Relaxed surfaces of PuNi5 (P6/mmm)

Miller indices refer to the conventional cell with roughly a = 4.9 Å, c = 4.0 Å. A slab's termination, or an adsorbate's site, needn't be the most stable one. Unless it was free, the lattice is the bulk crystal's, which may come from another functional.

A (10-10) slab (10 Ni and 2 Pu atoms, net moment 6.2 μB), relaxed in RPBE with the first 6 atoms held:
12
Lattice="3.9946 0 0 0 4.9492 0 0 0 22.3835" pbc="T T F"
Ni 0 2.475 6.581
Ni 1.997 1.275 7.184
Ni 1.997 3.675 7.184
Ni 0 0 7.614
Ni 1.997 0 9.227
Pu 0 2.475 9.227
Ni 0 0 10.645
Ni 1.997 1.226 11.382
Ni 1.997 3.723 11.382
Ni 0 2.475 12.099
Pu 0 0 13.446
Ni 1.997 2.475 13.467

A (10-10) slab with C added as an adsorbate (1 C, 20 Ni and 4 Pu atoms, net moment 13.6 μB), relaxed in RPBE with the first 12 atoms held:
25
Lattice="3.9946 4.9492 0 -3.9946 4.9492 0 0 0 22.3835" pbc="T T F"
Ni 0 2.475 6.581
Ni 0 7.424 6.581
Ni -1.997 3.675 7.184
Ni 1.997 3.675 7.184
Ni -1.997 6.224 7.184
Ni 1.997 6.224 7.184
Ni 0 0 7.614
Ni 0 4.949 7.614
Pu 0 2.475 9.227
Ni -1.997 4.949 9.227
Ni 1.997 4.949 9.227
Pu 0 7.424 9.227
Ni 0 4.985 10.663
Ni 0 9.865 10.665
Ni -1.949 3.725 11.396
Ni 1.949 3.725 11.396
Ni -2.045 6.174 11.395
Ni 2.045 6.174 11.395
Ni 0 7.426 11.948
Ni 0 2.474 12.237
Pu 0 0.032 13.489
Pu 0 4.916 13.488
Ni -1.798 7.423 13.531
Ni 1.798 7.423 13.531
C 0 7.422 13.939

A (10-10) slab with O added as an adsorbate (20 Ni, 1 O and 4 Pu atoms, net moment 11.2 μB), relaxed in RPBE with the first 12 atoms held:
25
Lattice="3.9946 4.9492 0 -3.9946 4.9492 0 0 0 22.3835" pbc="T T F"
Ni 0 2.475 6.581
Ni 0 7.424 6.581
Ni -1.997 3.675 7.184
Ni 1.997 3.675 7.184
Ni -1.997 6.224 7.184
Ni 1.997 6.224 7.184
Ni 0 0 7.614
Ni 0 4.949 7.614
Pu 0 2.475 9.227
Ni -1.997 4.949 9.227
Ni 1.997 4.949 9.227
Pu 0 7.424 9.227
Ni -0.002 0.001 10.671
Ni 0.002 4.951 10.671
Ni -1.997 6.225 11.292
Ni 1.997 6.195 11.35
Ni -1.997 3.738 11.387
Ni 1.997 3.751 11.454
Ni -0.007 2.488 12.063
Ni 0.007 7.438 12.063
Ni 1.997 7.339 13.437
Ni -1.997 7.318 13.469
Pu -3.875 4.968 13.559
Pu -0.12 4.968 13.559
O -1.997 5.645 14.479
